Relaxed structures: F-43m CdSe(111)A on R-3 ZnGeO3(0001)

4 cells of CdSe(111)A on 3 of ZnGeO3(0001), with [01-1] along [10-10]; the film is strained by −0.5% and −0.5% in the plane and +0.4% along its normal. The learned potential PET-MAD placed the film on the substrate, for up to three pairs of terminations. DFT then relaxed up to 6 Å on each side of the interface, with the rest of the substrate held and the rest of the film rigid, and the same atoms of each slab alone.

The interface (28 Cd, 24 Ge, 72 O, 28 Se and 24 Zn atoms), relaxed in r2SCAN+rVV10:
176
Lattice="0 8.6005 0 -7.4482 -4.3002 0 0 0 56" pbc="T T F"
Zn -4.964 -0.001 7.125
Zn -7.447 4.299 7.125
Zn -2.481 4.299 7.125
O -5.872 -1.62 7.405
O -3.107 0.025 7.402
O -5.917 1.595 7.402
O -0.952 1.595 7.402
O -3.389 2.681 7.405
O -5.59 4.325 7.402
O -0.625 4.325 7.402
O -3.434 5.895 7.402
O -0.906 6.981 7.405
Ge -2.483 -1.434 8.361
Ge -4.966 2.866 8.361
Ge -0.001 2.866 8.361
Ge -4.966 -2.868 8.519
Ge -2.483 1.432 8.519
Ge 0 5.733 8.519
O -6.582 -2.705 9.511
O -4.015 -1.551 9.513
O -6.782 -0.047 9.513
O -1.817 -0.047 9.513
O -4.099 1.595 9.511
O -6.498 2.75 9.513
O -1.532 2.75 9.513
O -4.3 4.253 9.513
O -1.616 5.896 9.511
Zn -4.965 -0.001 10.333
Zn -2.482 4.299 10.333
Zn 0.001 8.599 10.333
Zn -2.483 -1.433 11.228
Zn -4.965 2.867 11.228
Zn 0 2.867 11.228
O -5.615 -1.367 12.015
O -3.457 0.121 12.015
O -5.824 1.246 12.015
O -0.859 1.246 12.015
O -3.132 2.933 12.015
O -5.94 4.421 12.015
O -0.974 4.421 12.015
O -3.342 5.546 12.015
O -0.65 7.234 12.015
Ge -4.965 -2.867 12.923
Ge -2.483 1.433 12.923
Ge 0 5.734 12.923
Ge -4.965 0 13.22
Ge 0 0 13.22
Ge -2.483 4.3 13.22
O -6.474 -2.988 14.129
O -4.316 -1.5 14.129
O -6.589 0.187 14.129
O -1.624 0.187 14.129
O -3.991 1.313 14.129
O -6.798 2.8 14.129
O -1.833 2.8 14.129
O -4.107 4.487 14.129
O -1.509 5.613 14.129
Zn -2.483 -1.433 14.906
Zn -4.965 2.867 14.906
Zn 0 2.867 14.906
Zn -4.965 -2.867 15.834
Zn -2.483 1.433 15.834
Zn 0 5.734 15.834
O -5.94 -1.313 16.611
O -3.342 -0.187 16.611
O -5.615 1.5 16.611
O -0.65 1.5 16.611
O -3.457 2.988 16.611
O -5.824 4.113 16.611
O -0.859 4.113 16.611
O -3.132 5.8 16.611
O -0.974 7.288 16.611
Ge -4.965 0 17.519
Ge 0 0 17.519
Ge -2.483 4.3 17.519
Ge -2.483 -1.433 17.816
Ge -4.965 2.867 17.816
Ge 0 2.867 17.816
O -6.798 -2.933 18.725
O -4.107 -1.246 18.725
O -6.474 -0.121 18.725
O -1.509 -0.121 18.725
O -4.316 1.367 18.725
O -6.589 3.054 18.725
O -1.624 3.054 18.725
O -3.991 4.179 18.725
O -1.833 5.667 18.725
Zn -2.48 1.435 19.487
Zn -4.958 5.727 19.48
Zn -0.011 5.739 19.471
Zn -7.441 -4.297 20.448
Zn -4.967 -0.018 20.407
Zn -2.486 4.292 20.456
O -0.859 6.977 21.136
O -5.84 -1.613 21.239
O -5.883 1.527 21.238
O -0.971 1.566 21.21
O -5.607 4.338 21.215
O -0.632 4.327 21.189
O -3.46 5.87 21.202
O -3.166 0.039 21.253
O -3.359 2.673 21.269
Ge -4.977 2.863 22.221
Ge -0.006 2.85 22.186
Ge -2.456 7.162 22.174
Ge -7.438 1.437 22.324
Ge -2.462 1.407 22.394
Ge -4.984 5.714 22.359
O -1.581 5.901 23.203
O -6.573 -2.718 23.346
O -1.783 -0.054 23.282
O -6.854 -0.046 23.345
O -6.518 2.717 23.285
O -1.544 2.744 23.337
O -4.301 4.269 23.331
O -4.019 -1.648 23.38
O -4.058 1.591 23.406
Zn -4.994 -0.054 23.829
Zn -2.461 4.367 23.883
Zn -7.441 4.245 24.102
Cd -0.312 3.276 25.565
Cd -4 2.132 25.708
Cd -4.256 5.94 25.694
Se -1.704 5.551 26.133
Se -5.816 3.879 26.224
Se -5.333 -0.351 26.346
Se -1.671 1.163 26.256
Cd -1.96 5.418 28.742
Cd -5.758 3.582 28.847
Cd -1.865 1.307 28.853
Cd -5.503 -0.66 29.063
Se -6.844 -2.814 29.786
Se -3.009 -0.909 29.762
Se -6.944 1.403 29.758
Se -3.257 3.378 29.755
Cd -6.87 -2.959 32.401
Cd -3.146 -0.809 32.401
Cd -6.87 1.341 32.401
Cd -3.146 3.492 32.401
Se -4.388 1.342 33.303
Se -0.663 3.492 33.303
Se -4.388 5.642 33.303
Se -0.663 7.792 33.303
Cd -4.387 1.342 35.944
Cd -0.663 3.492 35.944
Cd -4.387 5.642 35.944
Cd -0.663 7.792 35.944
Se -5.629 -0.808 36.845
Se -1.905 1.342 36.845
Se -5.629 3.492 36.845
Se -1.905 5.642 36.845
Cd -5.629 -0.809 39.487
Cd -1.905 1.341 39.487
Cd -5.629 3.492 39.487
Cd -1.905 5.642 39.487
Se -6.87 -2.958 40.388
Se -3.146 -0.808 40.388
Se -6.87 1.342 40.388
Se -3.146 3.492 40.388
Cd -6.87 -2.959 43.03
Cd -3.146 -0.809 43.03
Cd -6.87 1.341 43.03
Cd -3.146 3.492 43.03
Se -0.655 3.484 43.83
Se -0.661 7.803 43.806
Se -4.392 5.645 43.91
Se -4.399 1.332 44.106
Cd -0.592 7.806 46.416
Cd -0.581 3.506 46.46
Cd -4.24 5.593 46.615
Cd -4.625 1.342 46.851
Se -1.734 5.665 47.263
Se -1.91 1.341 47.573
Se -5.699 3.611 47.651
Se -5.655 -0.965 47.76
Cd -7.101 -2.948 48.894

The strained slab of F-43m CdSe(111)A alone (28 Cd and 28 Se atoms), relaxed in r2SCAN+rVV10:
56
Lattice="0 8.6005 0 -7.4482 -4.3002 0 0 0 35.84" pbc="T T F"
Cd -4.293 1.51 6.543
Cd -0.855 3.509 6.542
Cd -4.277 5.481 6.542
Se -5.625 -0.803 6.614
Se -1.772 1.127 6.585
Se -5.887 3.5 6.586
Se -1.757 5.901 6.589
Cd -1.886 1.325 9.23
Cd -5.654 3.5 9.232
Cd -1.885 5.677 9.233
Cd -5.624 -0.802 9.29
Se -3.14 3.503 10.136
Se -6.864 -2.947 10.178
Se -3.142 -0.797 10.178
Se -6.862 1.35 10.178
Cd -6.863 -2.947 12.808
Cd -3.139 -0.797 12.808
Cd -6.863 1.353 12.808
Cd -3.139 3.503 12.808
Se -4.38 1.354 13.709
Se -0.656 3.504 13.709
Se -4.38 5.654 13.709
Se -0.656 7.804 13.709
Cd -4.38 1.353 16.351
Cd -0.656 3.503 16.351
Cd -4.38 5.653 16.351
Cd -0.656 7.803 16.351
Se -5.621 -0.797 17.252
Se -1.897 1.354 17.252
Se -5.621 3.504 17.252
Se -1.897 5.654 17.252
Cd -5.621 -0.797 19.894
Cd -1.897 1.353 19.894
Cd -5.621 3.503 19.894
Cd -1.897 5.653 19.894
Se -6.863 -2.947 20.795
Se -3.139 -0.797 20.795
Se -6.863 1.354 20.795
Se -3.139 3.504 20.795
Cd -6.863 -2.947 23.437
Cd -3.139 -0.797 23.437
Cd -6.863 1.353 23.437
Cd -3.139 3.503 23.437
Se -0.648 3.496 24.237
Se -0.653 7.814 24.213
Se -4.385 5.657 24.317
Se -4.391 1.343 24.513
Cd -0.584 7.818 26.822
Cd -0.574 3.518 26.866
Cd -4.233 5.604 27.021
Cd -4.617 1.353 27.257
Se -1.726 5.677 27.669
Se -1.903 1.353 27.98
Se -5.692 3.623 28.058
Se -5.648 -0.954 28.167
Cd -7.093 -2.937 29.301

The interface (28 Cd, 24 Ge, 72 O, 28 Se and 24 Zn atoms), relaxed in r2SCAN+rVV10:
176
Lattice="0 8.6005 0 -7.4482 -4.3002 0 0 0 57.6" pbc="T T F"
Zn -4.964 -0.001 7.28
Zn -7.447 4.299 7.28
Zn -2.481 4.299 7.28
O -5.872 -1.62 7.559
O -3.107 0.025 7.557
O -5.917 1.595 7.556
O -0.952 1.595 7.556
O -3.389 2.681 7.559
O -5.59 4.325 7.557
O -0.625 4.325 7.557
O -3.434 5.895 7.556
O -0.906 6.981 7.559
Ge -2.483 -1.434 8.516
Ge -4.966 2.866 8.516
Ge -0.001 2.866 8.516
Ge -4.966 -2.868 8.674
Ge -2.483 1.432 8.674
Ge 0 5.733 8.674
O -6.582 -2.705 9.666
O -4.015 -1.551 9.668
O -6.782 -0.047 9.668
O -1.817 -0.047 9.668
O -4.099 1.595 9.666
O -6.498 2.75 9.668
O -1.532 2.75 9.668
O -4.3 4.253 9.668
O -1.616 5.896 9.666
Zn -4.965 -0.001 10.488
Zn -2.482 4.299 10.488
Zn 0.001 8.599 10.488
Zn -2.483 -1.433 11.382
Zn -4.965 2.867 11.382
Zn 0 2.867 11.382
O -5.615 -1.367 12.169
O -3.457 0.121 12.169
O -5.824 1.246 12.169
O -0.859 1.246 12.169
O -3.132 2.933 12.169
O -5.94 4.421 12.169
O -0.974 4.421 12.169
O -3.342 5.546 12.169
O -0.65 7.234 12.169
Ge -4.965 -2.867 13.078
Ge -2.483 1.433 13.078
Ge 0 5.734 13.078
Ge -4.965 0 13.375
Ge 0 0 13.375
Ge -2.483 4.3 13.375
O -6.474 -2.988 14.283
O -4.316 -1.5 14.283
O -6.589 0.187 14.283
O -1.624 0.187 14.283
O -3.991 1.313 14.283
O -6.798 2.8 14.283
O -1.833 2.8 14.283
O -4.107 4.487 14.283
O -1.509 5.613 14.283
Zn -2.483 -1.433 15.06
Zn -4.965 2.867 15.06
Zn 0 2.867 15.06
Zn -4.965 -2.867 15.988
Zn -2.483 1.433 15.988
Zn 0 5.734 15.988
O -5.94 -1.313 16.765
O -3.342 -0.187 16.765
O -5.615 1.5 16.765
O -0.65 1.5 16.765
O -3.457 2.988 16.765
O -5.824 4.113 16.765
O -0.859 4.113 16.765
O -3.132 5.8 16.765
O -0.974 7.288 16.765
Ge -4.965 0 17.674
Ge 0 0 17.674
Ge -2.483 4.3 17.674
Ge -2.483 -1.433 17.971
Ge -4.965 2.867 17.971
Ge 0 2.867 17.971
O -6.798 -2.933 18.879
O -4.107 -1.246 18.879
O -6.474 -0.121 18.879
O -1.509 -0.121 18.879
O -4.316 1.367 18.879
O -6.589 3.054 18.879
O -1.624 3.054 18.879
O -3.991 4.179 18.879
O -1.833 5.667 18.879
Zn -4.965 -2.86 19.655
Zn -7.443 1.431 19.654
Zn -2.488 1.431 19.654
Zn -4.968 0.004 20.602
Zn -0.002 0.003 20.555
Zn -2.485 4.304 20.551
O -5.844 -1.612 21.366
O -3.129 0.054 21.366
O -5.93 1.572 21.366
O -0.943 1.552 21.4
O -3.35 2.713 21.378
O -5.639 4.346 21.399
O -0.674 4.352 21.377
O -3.431 5.85 21.38
O -0.873 7.017 21.401
Ge -7.443 -1.423 22.377
Ge -2.494 -1.425 22.378
Ge -4.966 2.863 22.378
Ge -4.966 -2.855 22.531
Ge -7.446 1.433 22.53
Ge -2.493 1.437 22.53
O -6.537 -2.668 23.512
O -4.023 -1.576 23.461
O -6.813 -0.023 23.461
O -1.87 -0.017 23.511
O -4.071 1.616 23.462
O -6.499 2.702 23.51
O -1.534 2.705 23.503
O -4.346 4.282 23.503
O -1.575 5.928 23.503
Zn -0.004 0.006 23.678
Zn -2.485 4.305 23.692
Zn -4.969 0.005 23.986
Se -5.001 0.06 26.386
Cd -6.161 2.064 27.748
Cd -6.165 -1.925 27.781
Cd -2.699 0.065 27.782
Se -0.039 0.069 28.424
Cd -2.535 4.358 28.797
Se -3.78 -2.061 29.029
Se -3.792 2.186 29.034
Se -0.021 4.38 29.02
Cd -0.053 0.068 31.299
Cd -3.778 -2.077 31.634
Cd -3.778 2.219 31.64
Cd -0.05 4.371 31.629
Se -5.017 0.072 32.448
Se -1.293 2.222 32.448
Se -5.017 4.372 32.448
Se -1.293 6.523 32.448
Cd -5.017 0.072 35.09
Cd -1.293 2.222 35.09
Cd -5.017 4.372 35.09
Cd -1.293 6.522 35.09
Se -6.258 -2.078 35.991
Se -2.534 0.072 35.991
Se -6.258 2.222 35.991
Se -2.534 4.372 35.991
Cd -6.258 -2.078 38.633
Cd -2.534 0.072 38.633
Cd -6.258 2.222 38.633
Cd -2.534 4.372 38.633
Se -3.776 -2.078 39.534
Se -0.052 0.072 39.534
Se -3.776 2.222 39.534
Se -0.052 4.372 39.534
Cd -3.776 -2.078 42.176
Cd -0.051 0.072 42.176
Cd -3.776 2.222 42.176
Cd -0.051 4.372 42.176
Se -5.017 0.072 43.077
Se -1.293 2.222 43.077
Se -5.017 4.372 43.077
Se -1.293 6.523 43.077
Cd -5.023 0.079 45.723
Cd -1.294 2.217 45.712
Cd -5.027 4.353 45.724
Cd -1.277 6.515 45.723
Se -6.248 -2.084 46.631
Se -2.539 0.055 46.632
Se -6.258 2.215 46.59
Se -2.542 4.376 46.634
Cd -6.747 -2.09 49.221
Cd -2.289 0.491 49.222
Cd -6.257 2.218 49.245
Cd -2.288 3.943 49.224
Se -0.023 0.012 50.331
Se -3.833 2.216 50.325
Se -0.017 4.416 50.324

The strained slab of F-43m CdSe(111)A alone (28 Cd and 28 Se atoms), relaxed in r2SCAN+rVV10:
56
Lattice="0 8.6005 0 -7.4482 -4.3002 0 0 0 38.4" pbc="T T F"
Se -5.031 0.095 7.132
Cd -6.147 -1.845 8.713
Cd -2.801 0.095 8.724
Cd -6.151 2.027 8.718
Se -0.066 0.092 9.344
Cd -2.54 4.394 9.779
Se -3.806 -2.038 9.982
Se -3.806 2.225 9.98
Se -0.034 4.39 9.985
Cd -0.064 0.09 12.178
Cd -3.789 -2.058 12.594
Cd -3.788 2.24 12.594
Cd -0.062 4.391 12.596
Se -5.03 0.091 13.386
Se -1.306 2.241 13.386
Se -5.03 4.392 13.386
Se -1.306 6.542 13.386
Cd -5.03 0.091 16.027
Cd -1.306 2.241 16.027
Cd -5.03 4.391 16.027
Cd -1.306 6.541 16.027
Se -6.272 -2.059 16.928
Se -2.547 0.091 16.928
Se -6.272 2.241 16.928
Se -2.547 4.392 16.928
Cd -6.272 -2.059 19.57
Cd -2.547 0.091 19.57
Cd -6.272 2.241 19.57
Cd -2.547 4.391 19.57
Se -3.789 -2.059 20.471
Se -0.065 0.091 20.471
Se -3.789 2.241 20.471
Se -0.065 4.392 20.471
Cd -3.789 -2.059 23.113
Cd -0.065 0.091 23.113
Cd -3.789 2.241 23.113
Cd -0.065 4.391 23.113
Se -5.03 0.091 24.014
Se -1.306 2.241 24.014
Se -5.03 4.392 24.014
Se -1.306 6.542 24.014
Cd -1.307 2.236 26.649
Cd -5.037 0.098 26.66
Cd -5.04 4.372 26.661
Cd -1.29 6.534 26.66
Se -6.271 2.234 27.527
Se -6.261 -2.065 27.568
Se -2.552 0.074 27.569
Se -2.555 4.395 27.571
Cd -6.76 -2.071 30.159
Cd -2.302 0.51 30.159
Cd -6.27 2.237 30.182
Cd -2.301 3.962 30.161
Se -0.036 0.031 31.268
Se -3.846 2.236 31.262
Se -0.03 4.435 31.262
